Relaxed structures from a DFT study of interstitial H in amorphous In-Zn oxide (In:Zn = 1:2)

They can include metastable forms and reference structures, such as a clean host or a free molecule. Learned potentials proposed many of the starting structures, and made any amorphous part.

A periodic cell (HIn24O84Zn48, charge -1), relaxed in r2SCAN:
157
Lattice="12.4829 0 0 0 12.4829 0 0 0 12.4829" pbc="T T T"
Zn 2.411 0.029 0.038
In 4.892 7.955 0.277
O 12.331 11.86 0.422
O 8.088 3.74 0.583
O 2.307 4.562 0.599
In 8.408 9.014 0.603
O 11.611 2.945 0.663
O 8.973 6.83 0.715
O 11.409 8.53 0.842
O 7.457 11.163 0.798
Zn 5.548 11.475 0.77
O 9.469 0.915 0.933
Zn 11.493 0.998 0.936
O 2.84 7.798 0.926
O 2.18 1.663 1.025
O 5.017 2.822 1.127
O 5.714 6.058 1.085
O 2.311 10.809 1.089
Zn 9.7 2.947 1.269
Zn 4.205 4.611 1.378
O 11.372 5.739 1.379
In 0.451 4.436 1.579
O 5.144 9.672 1.673
Zn 6.781 3.13 1.948
Zn 3.74 1.687 2.169
Zn 12.303 7.784 2.329
In 0.587 11.387 2.311
In 8.283 12.237 2.387
O 4.739 12.466 2.428
In 9.608 6.044 2.647
O 8.419 8.973 2.673
O 12.234 0.809 2.802
Zn 2.8 7.308 2.814
In 3.577 10.675 2.797
O 1.059 6.433 2.918
O 9.728 3.89 3.002
O 7.432 1.552 3.09
O 3.751 5.594 3.089
Zn 5.767 6.074 3.118
Zn 6.56 9.45 3.072
O 12.383 9.664 3.293
O 9.922 11.427 3.262
O 0.597 3.761 3.525
O 6.258 4.246 3.453
Zn 1.192 1.789 3.569
In 10.216 9.454 3.722
O 2.073 11.817 3.723
O 3.031 2.449 3.849
O 10.859 7.402 3.753
Zn 5.842 0.587 3.937
O 5.736 7.855 3.945
O 2.973 8.935 3.919
O 6.854 11.283 3.901
Zn 10.939 0.254 4.147
Zn 8.699 2.608 4.143
Zn 11.277 3.556 4.214
O 8.396 6.189 4.32
In 2.611 4.473 4.407
Zn 0.113 6.037 4.546
Zn 1.174 9.222 4.729
O 10.438 1.97 4.93
Zn 7.148 7.346 5.191
Zn 4.367 8.458 5.291
In 5.943 3.725 5.413
O 5.336 1.593 5.507
O 10.996 5.052 5.509
Zn 1.351 12.098 5.513
O 1.054 1.636 5.633
O 0.431 7.678 5.701
Zn 7.168 10.859 5.719
O 11.768 12.031 5.738
Zn 10.982 7.518 5.849
O 7.945 3.137 5.853
O 10.306 9.437 5.871
In 3.142 1.895 6.023
O 1.337 5.111 5.964
O 3.931 3.947 6.059
In 8.85 5.156 6.118
O 7.213 9.013 6.218
O 6.668 5.657 6.289
O 3.761 6.99 6.39
O 1.213 10.291 6.358
O 3.266 12.347 6.514
O 4.67 9.905 6.604
In 11.632 1.422 6.694
Zn 11.73 10.464 6.834
Zn 5.17 0.062 6.888
Zn 8.046 1.538 7.031
O 7.112 12.245 7.03
Zn 12.174 4.813 7.06
In 1.798 6.902 7.106
O 9.62 6.985 7.113
Zn 8.912 8.815 7.108
Zn 5.27 6.317 7.401
In 2.902 10.435 7.527
O 9.829 1.24 7.774
Zn 3.338 4.295 7.936
Zn 6.067 9.47 7.941
O 11.802 3.22 7.993
O 2.686 2.463 8.131
O 8.973 4.64 8.198
O 12.279 6.403 8.363
O 12.438 0.559 8.537
O 2.094 8.531 8.548
O 5.256 4.587 8.638
O 5.025 0.89 8.717
Zn 9.756 2.995 8.682
O 7.441 2.172 8.839
O 2.501 5.763 8.842
O 5.514 7.7 8.806
O 11.652 10.136 8.752
Zn 5.585 2.695 8.911
O 8.222 9.144 8.86
In 0.875 2.31 9.148
In 9.996 6.335 9.124
Zn 7.264 4.851 9.162
In 6.932 0.048 9.396
O 5.878 10.716 9.423
O 2.704 11.373 9.355
Zn 10.419 0.613 9.592
Zn 3.321 0.922 9.553
In 0.203 8.386 9.615
In 3.605 7.522 9.683
Zn 0.674 5.421 9.897
In 9.789 10.011 9.873
Zn 7.09 8.028 10.013
In 0.636 11.652 9.991
O 8.867 11.936 9.998
O 8.084 6.354 10.189
O 10.664 8.034 10.282
Zn 4.308 10.833 10.497
O 9.886 2.383 10.55
O 0.779 3.652 10.712
Zn 4.703 4.55 10.721
O 10.907 5.291 10.729
H 11.349 12.18 10.686
O 1.731 0.924 10.754
O 3.981 2.747 10.825
O 6.644 4.183 10.929
O 0.665 9.844 11.122
Zn 7.979 2.666 11.235
O 0.786 6.93 11.177
O 3.808 9.061 11.177
Zn 11.291 3.501 11.306
O 4.072 6.26 11.298
O 6.961 0.999 11.423
Zn 2.249 2.826 11.918
O 6.823 8.199 11.944
O 4.351 12.241 11.921
Zn 5.188 1.66 11.958
O 9.654 10.25 11.959
Zn 8.607 12.239 11.973
In 11.048 6.864 12.115
In 7.449 5.703 12.236
Zn 2.281 6.313 12.241
Zn 2.155 9.337 12.296
Zn 11.574 10.186 12.412

A periodic cell (HIn24O84Zn48, charge -1), relaxed in HSE06:
157
Lattice="12.4829 0 0 0 12.4829 0 0 0 12.4829" pbc="T T T"
Zn 2.444 0.027 0.007
In 4.895 7.957 0.259
O 12.303 11.844 0.454
O 8.087 3.734 0.583
O 2.288 4.571 0.594
In 8.4 9.004 0.6
O 11.616 2.95 0.676
O 8.957 6.823 0.728
O 11.425 8.513 0.806
O 7.459 11.173 0.819
Zn 5.547 11.469 0.787
O 2.857 7.808 0.913
O 9.471 0.91 0.952
Zn 11.49 0.998 0.955
O 2.208 1.661 0.973
O 5.011 2.814 1.142
O 5.707 6.056 1.067
O 2.311 10.818 1.08
Zn 9.698 2.953 1.275
Zn 4.194 4.601 1.38
O 11.348 5.723 1.364
In 0.444 4.457 1.582
O 5.138 9.664 1.674
Zn 6.777 3.132 1.956
Zn 3.719 1.676 2.171
Zn 12.276 7.807 2.328
In 0.603 11.392 2.308
In 8.285 12.24 2.396
O 4.718 12.452 2.437
In 9.605 6.049 2.651
O 8.427 9 2.657
O 12.247 0.797 2.818
Zn 2.787 7.302 2.791
In 3.568 10.657 2.782
O 1.039 6.448 2.879
O 9.711 3.9 3.009
O 7.442 1.55 3.097
O 3.732 5.585 3.088
Zn 5.751 6.077 3.102
Zn 6.562 9.457 3.072
O 12.36 9.686 3.284
O 9.866 11.444 3.355
O 0.584 3.791 3.523
O 6.246 4.254 3.463
Zn 1.149 1.825 3.616
O 10.841 7.424 3.731
In 10.205 9.468 3.73
O 2.071 11.766 3.733
O 3.005 2.449 3.85
Zn 5.845 0.58 3.929
O 5.746 7.851 3.947
O 2.967 8.924 3.902
O 6.846 11.284 3.908
Zn 10.954 0.255 4.168
Zn 8.703 2.602 4.163
Zn 11.255 3.586 4.219
O 8.418 6.203 4.337
In 2.632 4.464 4.416
Zn 0.153 6.039 4.532
Zn 1.167 9.221 4.712
O 10.457 1.983 4.938
Zn 7.149 7.352 5.196
Zn 4.352 8.436 5.28
In 5.948 3.728 5.415
O 5.324 1.598 5.493
O 10.997 5.086 5.506
Zn 1.353 12.094 5.517
O 1.059 1.631 5.652
O 0.435 7.667 5.693
Zn 7.212 10.888 5.721
Zn 10.971 7.496 5.822
O 11.773 12.041 5.768
O 7.939 3.156 5.86
O 1.355 5.115 5.944
O 10.308 9.421 5.867
In 3.146 1.888 6.013
O 3.94 3.931 6.051
In 8.841 5.169 6.128
O 7.225 9.037 6.221
O 6.669 5.661 6.289
O 1.211 10.282 6.348
O 3.755 6.978 6.395
O 3.268 12.355 6.539
O 4.642 9.879 6.599
In 11.627 1.421 6.705
Zn 11.729 10.445 6.827
Zn 5.183 0.099 6.901
Zn 12.179 4.839 7.045
O 7.123 12.271 7.035
Zn 8.032 1.593 7.095
In 1.799 6.897 7.103
O 9.626 6.978 7.125
Zn 8.914 8.799 7.116
Zn 5.267 6.307 7.411
In 2.893 10.419 7.503
O 9.829 1.293 7.784
Zn 3.359 4.28 7.938
Zn 6.051 9.464 7.925
O 11.847 3.229 7.972
O 2.689 2.447 8.121
O 8.994 4.64 8.195
O 12.295 6.404 8.354
O 2.083 8.514 8.544
O 12.411 0.579 8.562
O 5.261 4.585 8.643
O 5.022 0.856 8.74
Zn 9.867 3.045 8.691
O 2.515 5.76 8.827
O 5.507 7.703 8.807
O 11.646 10.124 8.753
O 7.39 2.194 8.888
O 8.254 9.123 8.879
In 0.889 2.306 9.141
Zn 5.513 2.671 9.077
In 9.978 6.347 9.136
Zn 7.278 4.799 9.16
O 2.681 11.328 9.332
In 6.935 0.046 9.402
O 5.897 10.714 9.406
Zn 3.277 0.825 9.454
Zn 10.403 0.624 9.595
In 0.203 8.382 9.618
In 3.6 7.534 9.668
Zn 0.688 5.426 9.884
In 9.795 10.011 9.878
Zn 7.093 8.013 10.011
In 0.616 11.643 9.977
O 8.867 11.934 10.002
O 8.079 6.334 10.196
O 10.675 8.026 10.28
O 9.913 2.395 10.548
Zn 4.329 10.824 10.479
O 1.745 0.902 10.713
O 0.791 3.645 10.69
Zn 4.728 4.611 10.72
O 10.908 5.296 10.722
H 11.345 12.115 10.69
O 4.037 2.787 10.803
O 6.649 4.189 10.942
O 0.666 9.848 11.109
Zn 7.983 2.656 11.207
O 0.79 6.927 11.165
O 3.811 9.063 11.164
Zn 11.313 3.514 11.322
O 4.062 6.295 11.287
O 6.963 0.994 11.424
Zn 2.276 2.838 11.889
O 6.819 8.214 11.946
O 4.374 12.227 11.91
Zn 5.184 1.655 11.965
O 9.636 10.225 11.954
Zn 8.593 12.234 11.983
In 11.049 6.855 12.108
In 7.461 5.685 12.243
Zn 2.282 6.326 12.239
Zn 2.165 9.348 12.282
Zn 11.564 10.182 12.396
